Relaxed point defects in NiSi (Pnma)

Each is one defect in a periodic cell, named by the atoms that it adds and removes. Nearby atoms may have rearranged, and its site needn't be the most stable one. Unless it was free, the lattice is the bulk crystal's, which may come from another functional.

One interstitial Li atom (LiNi32Si32), relaxed in r2SCAN with the lattice free:
65
Lattice="-5.1015 -6.7777 5.5638 -5.1014 6.7777 5.5637 -10.2083 0 -0.0051" pbc="T T T"
Si -3.494 -0.685 0.587
Ni -10.158 0.844 1.045
Ni -5.091 0.903 1.064
Ni -7.62 0.866 1.729
Ni -2.491 0.915 1.763
Si -11.122 -0.852 2.294
Si -6.024 -0.812 2.32
Si -11.12 2.547 2.283
Si -6.022 2.562 2.338
Si -9.298 0.849 3.245
Si -9.285 -2.542 3.27
Si -4.183 -2.542 3.279
Si -4.184 0.851 3.264
Ni -7.705 -4.257 3.831
Ni -12.797 -4.244 3.815
Ni -12.797 -0.841 3.815
Ni -7.705 -0.828 3.831
Ni -12.786 2.557 3.84
Ni -7.697 2.554 3.851
Ni -10.254 -4.237 4.502
Ni -5.146 -4.247 4.51
Ni -10.254 -0.848 4.502
Ni -5.146 -0.838 4.51
Ni -10.242 2.528 4.497
Ni -5.116 2.519 4.53
Si -6.774 -2.542 5.047
Si -11.847 -5.931 5.079
Si -6.741 -5.938 5.097
Si -11.843 -2.542 5.066
Si -11.846 0.846 5.079
Si -6.741 0.853 5.097
Si -11.828 4.235 5.106
Li -8.791 4.235 5.074
Si -6.569 4.235 5.061
Si -13.666 -4.24 6.013
Si -8.572 -4.22 6.022
Si -8.572 -0.865 6.022
Si -13.666 -0.845 6.013
Si -13.641 2.534 6.046
Si -13.641 5.936 6.046
Si -8.595 2.378 6.151
Ni -15.297 -2.542 6.521
Ni -10.173 -2.542 6.62
Ni -15.26 0.849 6.609
Ni -10.192 0.79 6.628
Ni -15.231 4.235 6.64
Ni -10.211 4.235 6.705
Ni -12.698 -2.542 7.255
Ni -7.627 -2.542 7.281
Ni -12.721 0.827 7.292
Ni -7.592 0.778 7.327
Ni -12.709 4.235 7.307
Ni -7.637 4.235 7.263
Si -16.222 -0.854 7.847
Si -11.123 -0.869 7.902
Si -16.224 2.545 7.858
Si -11.125 2.505 7.884
Si -14.482 -2.542 8.587
Si -9.289 -2.542 8.829
Si -14.399 0.844 8.809
Si -9.285 0.842 8.827
Ni -17.887 -0.864 9.404
Ni -12.799 -0.861 9.415
Ni -15.343 -0.835 10.061
Ni -10.217 -0.826 10.093
